Relaxed structures from a DFT study of gaseous GaMe3(NCMe); name: (acetonitrile)trimethylgallium

They can include metastable forms and fragments. An ion may have rearranged or come apart. Learned potentials proposed many of the starting structures.

The neutral form of GaMe3(NCMe) (5 C, 1 Ga, 12 H and 1 N atoms, singlet), relaxed in ωB97X-D3(BJ):
19
pbc="F F F"
Ga 0.055 -0.886 0.788
C 1.565 -1.877 -0.04
H 1.802 -2.778 0.551
H 1.326 -2.213 -1.062
H 2.483 -1.268 -0.085
C -1.789 -1.573 0.517
H -2.551 -0.811 0.75
H -1.978 -2.434 1.18
H -1.954 -1.917 -0.517
C 0.421 0.237 2.385
H 1.364 0.799 2.287
H -0.39 0.958 2.576
H 0.512 -0.395 3.285
C -0.168 2.729 -2.429
C -0.098 1.635 -1.462
N -0.043 0.778 -0.705
H 0.638 2.62 -3.168
H -1.139 2.705 -2.943
H -0.056 3.69 -1.907

The cation of GaMe3(NCMe) (5 C, 1 Ga, 12 H and 1 N atoms, charge +1, doublet), relaxed in ωB97X-D3(BJ):
19
pbc="F F F"
Ga 0.466 -0.624 0.767
C 1.496 -1.971 -0.174
H 1.538 -2.906 0.403
H 1.073 -2.183 -1.166
H 2.527 -1.604 -0.308
C -1.698 -1.613 0.577
H -2.297 -0.744 0.865
H -1.547 -2.4 1.323
H -1.651 -1.894 -0.48
C 0.229 0.296 2.457
H 1.108 0.935 2.643
H -0.666 0.934 2.448
H 0.147 -0.422 3.286
C -0.172 2.726 -2.443
C -0.023 1.668 -1.452
N 0.096 0.837 -0.673
H 0.618 2.625 -3.202
H -1.158 2.637 -2.922
H -0.088 3.703 -1.947

The anion of GaMe3(NCMe) (5 C, 1 Ga, 12 H and 1 N atoms, charge -1, doublet), relaxed in ωB97X-D3(BJ):
19
pbc="F F F"
Ga -0.042 -0.595 0.623
C 0.82 -2.108 -0.396
H 0.893 -3.023 0.222
H 0.24 -2.357 -1.302
H 1.84 -1.836 -0.72
C -1.971 -0.958 1.099
H -2.437 -0.075 1.572
H -2.061 -1.804 1.806
H -2.564 -1.208 0.201
C 1.054 0.028 2.2
H 2.079 0.301 1.891
H 0.6 0.916 2.675
H 1.137 -0.76 2.972
C 0.094 2.563 -2.481
C 0.243 1.254 -1.72
N -0.117 0.991 -0.589
H 1.088 2.94 -2.775
H -0.476 2.395 -3.409
H -0.421 3.333 -1.871

The neutral form of GaMe2(NCMe) (4 C, 1 Ga, 9 H and 1 N atoms, doublet), relaxed in ωB97X-D3(BJ):
15
pbc="F F F"
Ga 1.374 -0.7 0.613
C 1.09 0.369 2.279
H 2.006 0.359 2.893
H 0.863 1.42 2.03
H 0.27 -0.03 2.896
C 2.392 0.124 -0.898
H 2.113 1.184 -1.019
H 3.474 0.081 -0.69
H 2.216 -0.396 -1.852
C -3.091 -0.409 -1.227
C -1.736 -0.383 -0.68
N -0.673 -0.372 -0.25
H -3.111 0.12 -2.191
H -3.408 -1.451 -1.378
H -3.781 0.084 -0.528

The cation of GaMe2(NCMe) (4 C, 1 Ga, 9 H and 1 N atoms, charge +1, singlet), relaxed in ωB97X-D3(BJ):
15
pbc="F F F"
Ga 1.275 0.141 0.509
C 1.019 0.324 2.407
H 1.976 0.45 2.93
H 0.381 1.197 2.614
H 0.51 -0.569 2.803
C 2.419 0.062 -1.035
H 2.153 0.867 -1.737
H 3.476 0.168 -0.756
H 2.281 -0.9 -1.555
C -3.039 -0.34 -1.213
C -1.696 -0.19 -0.675
N -0.636 -0.073 -0.252
H -3.103 0.18 -2.18
H -3.253 -1.41 -1.353
H -3.764 0.094 -0.508

The anion of GaMe2(NCMe) (4 C, 1 Ga, 9 H and 1 N atoms, charge -1, singlet), relaxed in ωB97X-D3(BJ):
15
pbc="F F F"
Ga 1.207 -0.259 -0.739
C 0.655 0.75 1.014
H 1.513 0.806 1.714
H 0.404 1.795 0.733
H -0.21 0.338 1.566
C 3.038 0.707 -0.928
H 2.903 1.806 -0.86
H 3.682 0.41 -0.076
H 3.582 0.48 -1.862
C -2.378 -0.954 0.072
C -3.632 -1.514 -0.435
N -4.625 -1.952 -0.823
H -2.475 0.133 0.201
H -2.13 -1.406 1.042
H -1.532 -1.14 -0.617
